Relaxed structures from a DFT study of SiF4 adsorbed on bare anatase TiO2(101)

They can include metastable forms and reference structures, such as a clean host or a free molecule. Learned potentials proposed many of the starting structures, and made any amorphous part.

A slab (F4O96SiTi48), relaxed in r2SCAN+rVV10 with the first 36 atoms held:
149
Lattice="11.3252 0 0 0 10.2475 0 0 0 30" pbc="T T F"
O 3.773 1.525 5
O 7.548 1.525 5
O 11.323 1.525 5
O 1.885 6.649 5
O 5.661 6.649 5
O 9.436 6.649 5
O 1.886 3.627 5.66
O 5.661 3.627 5.66
O 9.436 3.627 5.66
O 3.773 8.751 5.66
O 7.548 8.751 5.66
O 11.323 8.751 5.66
Ti 3.774 3.12 5.878
Ti 7.549 3.12 5.878
Ti 11.324 3.12 5.878
Ti 1.886 8.243 5.878
Ti 5.661 8.243 5.878
Ti 9.436 8.243 5.878
Ti 3.773 0.345 6.408
Ti 7.548 0.345 6.408
Ti 11.323 0.345 6.408
O 3.773 5.083 6.402
O 7.548 5.083 6.402
O 11.323 5.083 6.402
Ti 1.885 5.469 6.408
Ti 5.66 5.469 6.408
Ti 9.435 5.469 6.408
O 1.886 10.207 6.402
O 5.661 10.207 6.402
O 9.436 10.207 6.402
O 3.773 2.171 7.378
O 7.549 2.171 7.378
O 11.324 2.171 7.378
O 1.886 7.295 7.378
O 5.661 7.295 7.378
O 9.436 7.295 7.378
O 5.659 5.043 8.45
O 7.548 10.165 8.45
O 1.884 5.036 8.46
O 9.438 5.041 8.451
O 3.774 10.164 8.459
O 11.324 10.166 8.455
Ti 3.775 1.663 9.321
Ti 7.549 1.672 9.32
Ti 11.32 1.67 9.32
Ti 1.887 6.786 9.301
Ti 5.661 6.799 9.318
Ti 9.437 6.798 9.319
O 1.886 2.07 9.371
O 5.66 2.07 9.371
O 9.436 2.073 9.371
O 0.003 7.194 9.373
O 3.771 7.195 9.373
O 7.548 7.197 9.367
O -0.001 3.565 9.95
O 3.772 3.565 9.943
O 7.548 3.566 9.947
O 1.887 8.689 9.944
O 5.659 8.69 9.946
O 9.438 8.691 9.943
Ti 1.887 3.927 10.02
Ti 5.659 3.951 9.991
Ti 9.436 3.955 9.994
Ti 0.004 9.075 9.999
Ti 3.769 9.073 10.011
Ti 7.549 9.076 9.992
O 0.008 0.619 10.848
O 7.55 0.613 10.839
O 1.893 5.732 10.843
O 5.661 5.74 10.839
O 9.435 5.741 10.839
O 3.761 0.616 10.854
O 1.89 3.523 12
O 5.64 3.539 11.952
O 9.447 3.544 11.962
O 0.002 8.668 11.962
O 3.773 8.662 11.976
O 7.548 8.663 11.959
Ti 1.89 5.327 12.745
Ti 3.779 0.197 12.82
Ti 7.548 0.202 12.808
Ti 11.314 0.207 12.812
Ti 5.664 5.335 12.8
Ti 9.438 5.334 12.809
O 0.004 5.722 12.843
O 7.552 5.72 12.849
O 1.885 0.6 12.9
O 5.656 0.592 12.856
O 9.438 0.593 12.86
O 3.772 5.709 12.869
O 7.549 2.09 13.399
O 1.889 7.207 13.437
O 5.661 7.203 13.445
O 9.438 7.209 13.435
O 3.771 2.075 13.494
O 11.32 2.076 13.477
Ti 5.664 2.486 13.482
Ti 9.432 2.492 13.492
Ti 0.007 7.601 13.488
Ti 3.769 7.598 13.522
Ti 7.551 7.61 13.491
Ti 1.884 2.435 13.596
O 5.69 4.247 14.33
O 1.863 4.284 14.349
O 9.449 4.256 14.347
O 0.001 9.367 14.346
O 7.546 9.371 14.344
O 3.773 9.364 14.356
O 5.726 2.014 15.419
O 9.374 2.021 15.43
O 7.552 7.127 15.438
O 11.318 7.135 15.428
O 3.775 7.135 15.472
O 1.859 2.094 15.58
Ti 1.89 3.91 16.2
O 3.784 4.295 16.269
Ti 9.437 3.849 16.397
Ti 5.649 3.869 16.358
O 0.008 4.231 16.405
O 7.551 4.24 16.384
Ti 3.811 8.965 16.388
Ti 7.542 8.95 16.402
Ti 11.288 8.992 16.367
O 5.672 9.346 16.369
O 9.421 9.349 16.366
O 1.89 9.424 16.406
Ti 5.678 1.086 16.93
Ti 9.411 1.075 16.932
Ti 7.551 6.181 16.944
Ti 11.323 6.212 16.947
Ti 3.773 6.195 17.013
O 3.821 0.58 17.092
O 11.277 0.594 17.068
O 1.874 5.712 17.128
O 7.541 0.546 17.187
Ti 1.898 0.915 17.196
O 5.67 5.688 17.159
O 9.44 5.686 17.163
O 5.593 2.699 17.779
O 9.438 2.675 17.802
O 3.784 7.828 17.823
O 7.548 7.789 17.811
O 11.314 7.826 17.785
O 2.132 2.897 17.939
F 1.833 0.538 18.934
F 3.601 4.794 19.022
Si 2.667 3.521 19.312
F 3.526 2.543 20.167
F 1.484 4.074 20.175

A slab (F4O96SiTi48), relaxed in r2SCAN+rVV10 with the first 36 atoms held:
149
Lattice="11.3252 0 0 0 10.2475 0 0 0 30" pbc="T T F"
O 3.773 1.525 5
O 7.548 1.525 5
O 11.323 1.525 5
O 1.885 6.649 5
O 5.661 6.649 5
O 9.436 6.649 5
O 1.886 3.627 5.66
O 5.661 3.627 5.66
O 9.436 3.627 5.66
O 3.773 8.751 5.66
O 7.548 8.751 5.66
O 11.323 8.751 5.66
Ti 3.774 3.12 5.878
Ti 7.549 3.12 5.878
Ti 11.324 3.12 5.878
Ti 1.886 8.243 5.878
Ti 5.661 8.243 5.878
Ti 9.436 8.243 5.878
Ti 3.773 0.345 6.408
Ti 7.548 0.345 6.408
Ti 11.323 0.345 6.408
O 3.773 5.083 6.402
O 7.548 5.083 6.402
O 11.323 5.083 6.402
Ti 1.885 5.469 6.408
Ti 5.66 5.469 6.408
Ti 9.435 5.469 6.408
O 1.886 10.207 6.402
O 5.661 10.207 6.402
O 9.436 10.207 6.402
O 3.773 2.171 7.378
O 7.549 2.171 7.378
O 11.324 2.171 7.378
O 1.886 7.295 7.378
O 5.661 7.295 7.378
O 9.436 7.295 7.378
O 5.663 5.042 8.449
O 3.774 10.165 8.45
O 1.884 5.041 8.45
O 9.437 5.036 8.46
O 7.548 10.164 8.459
O 11.323 10.165 8.455
Ti 0.002 1.669 9.32
Ti 3.773 1.671 9.32
Ti 7.546 1.662 9.321
Ti 1.885 6.797 9.319
Ti 5.662 6.798 9.318
Ti 9.435 6.785 9.301
O 1.886 2.071 9.371
O 5.662 2.069 9.371
O 9.436 2.069 9.371
O 3.774 7.197 9.368
O 7.551 7.194 9.373
O 11.319 7.193 9.373
O 3.774 3.566 9.946
O 7.55 3.564 9.943
O 11.323 3.564 9.949
O 1.884 8.69 9.943
O 5.663 8.69 9.946
O 9.435 8.688 9.944
Ti 9.435 3.926 10.02
Ti 1.886 3.954 9.994
Ti 5.663 3.95 9.991
Ti 3.773 9.075 9.992
Ti 7.553 9.072 10.011
Ti 11.318 9.074 9.999
O 3.772 0.612 10.84
O 11.314 0.618 10.849
O 1.887 5.74 10.839
O 5.661 5.739 10.839
O 9.43 5.732 10.843
O 7.561 0.615 10.854
O 1.875 3.543 11.961
O 5.682 3.538 11.952
O 9.432 3.522 11.999
O 3.774 8.662 11.959
O 7.549 8.66 11.976
O 11.32 8.667 11.962
Ti 9.431 5.325 12.744
Ti 0.008 0.205 12.812
Ti 3.774 0.201 12.808
Ti 7.543 0.195 12.82
Ti 1.884 5.332 12.808
Ti 5.658 5.333 12.8
O 3.77 5.719 12.849
O 11.318 5.72 12.843
O 1.884 0.591 12.861
O 5.666 0.59 12.856
O 9.437 0.598 12.901
O 7.551 5.708 12.869
O 3.773 2.088 13.399
O 1.884 7.208 13.435
O 5.661 7.202 13.444
O 9.433 7.205 13.437
O 0.002 2.075 13.476
O 7.551 2.074 13.493
Ti 1.89 2.491 13.491
Ti 5.658 2.484 13.481
Ti 3.771 7.609 13.491
Ti 7.553 7.596 13.522
Ti 11.315 7.599 13.488
Ti 9.438 2.433 13.596
O 5.633 4.246 14.33
O 1.873 4.254 14.347
O 9.46 4.282 14.348
O 3.775 9.369 14.343
O 11.321 9.365 14.346
O 7.549 9.362 14.356
O 1.948 2.019 15.429
O 5.597 2.012 15.419
O 0.004 7.132 15.428
O 3.77 7.125 15.438
O 7.546 7.132 15.471
O 9.463 2.092 15.579
Ti 9.433 3.908 16.198
O 7.539 4.292 16.27
Ti 1.885 3.846 16.396
Ti 5.673 3.866 16.359
O 3.771 4.238 16.383
O 11.316 4.229 16.403
Ti 3.779 8.948 16.402
Ti 0.034 8.99 16.366
Ti 7.511 8.963 16.389
O 1.901 9.346 16.366
O 5.65 9.344 16.369
O 9.431 9.422 16.406
Ti 1.91 1.072 16.931
Ti 5.644 1.084 16.93
Ti -0.001 6.21 16.947
Ti 3.771 6.178 16.943
Ti 7.548 6.193 17.013
O 0.045 0.592 17.067
O 7.501 0.578 17.093
O 9.449 5.709 17.128
O 3.78 0.544 17.186
Ti 9.424 0.913 17.196
O 1.883 5.683 17.163
O 5.652 5.686 17.159
O 1.884 2.673 17.802
O 5.727 2.696 17.78
O 0.007 7.824 17.785
O 3.774 7.787 17.81
O 7.538 7.825 17.822
O 9.195 2.895 17.937
F 9.491 0.535 18.933
F 7.724 4.791 19.022
Si 8.676 3.532 19.31
F 9.867 4.107 20.147
F 7.841 2.556 20.191
